Relaxed structures from a DFT study of a free-standing (0001) film of 4 cation layers cut from wurtzite (P63mc) ZnO; 2×2 cell, with 2 × (OH⁻ added on the positive face and H⁺ added on the negative face) per 36 Å² cell

They can include metastable forms, forms that only their symmetry keeps from distorting, and reference structures, such as a clean host or a free molecule. Many lattices were held, and may come from another functional. Learned potentials proposed many of the starting structures, and made any amorphous part.

A film (4 H, 18 O and 16 Zn atoms), relaxed in r2SCAN+rVV10:
38
Lattice="6.4613 0 0 3.2307 5.5957 0 0 0 25.7" pbc="T T F"
H 6.54 1.865 7.023
H 4.883 4.68 7.054
O 3.276 1.872 8.019
O 6.505 1.863 7.986
O 4.886 4.663 8.018
O 8.137 4.667 7.952
Zn 4.787 0.863 8.571
Zn 3.158 3.675 8.609
Zn 6.62 3.788 8.636
Zn 1.747 0.993 8.679
O 1.607 0.929 10.616
O 4.885 0.922 10.565
O 3.237 3.739 10.606
O 6.481 3.712 10.569
Zn 3.28 1.856 11.192
Zn 4.87 4.638 11.219
Zn 6.442 1.867 11.278
Zn 8.08 4.678 11.258
O 3.271 1.838 13.154
O 6.419 1.891 13.243
O 4.888 4.636 13.17
O 8.031 4.687 13.231
Zn 1.616 0.933 13.699
Zn 3.224 3.727 13.697
Zn 4.839 0.933 13.974
Zn 6.461 3.734 13.982
O 1.622 0.918 15.628
O 3.234 3.715 15.626
O 4.808 0.949 15.986
O 6.423 3.747 15.993
Zn 3.143 1.905 16.325
Zn 4.755 4.703 16.321
Zn 6.587 1.784 16.597
Zn 8.202 4.583 16.599
O 1.784 2.685 17.726
O 3.394 5.484 17.723
H 1.898 2.613 18.677
H 3.508 5.413 18.674

A film (4 H, 18 O and 16 Zn atoms), relaxed in r2SCAN+rVV10:
38
Lattice="6.4613 0 0 3.2307 5.5957 0 0 0 25.4" pbc="T T F"
H 6.526 1.912 6.987
H 4.91 4.71 6.987
O 3.269 1.888 7.888
O 8.115 4.686 7.888
O 6.493 1.891 7.951
O 4.878 4.689 7.951
Zn 4.763 0.885 8.496
Zn 3.147 3.683 8.496
Zn 1.758 1.024 8.602
Zn 6.604 3.821 8.602
O 4.847 0.929 10.494
O 1.624 0.957 10.539
O 3.231 3.726 10.494
O 6.47 3.754 10.539
Zn 6.431 1.868 11.137
Zn 4.815 4.665 11.137
Zn 3.277 1.887 11.194
Zn 8.123 4.685 11.194
O 6.407 1.886 13.086
O 4.792 4.684 13.086
O 3.293 1.872 13.174
O 8.139 4.67 13.174
Zn 1.597 0.973 13.641
Zn 6.443 3.771 13.641
Zn 4.884 0.92 13.898
Zn 3.269 3.717 13.898
O 1.507 1.061 15.556
O 6.353 3.859 15.556
O 4.922 0.876 15.931
O 3.307 3.674 15.931
Zn 6.475 2.048 16.344
Zn 4.86 4.846 16.344
Zn 3.166 1.714 16.418
Zn 8.012 4.512 16.418
O 2.549 0.327 17.79
O 7.395 3.125 17.79
H 7.948 2.642 18.413
H 6.333 5.439 18.413
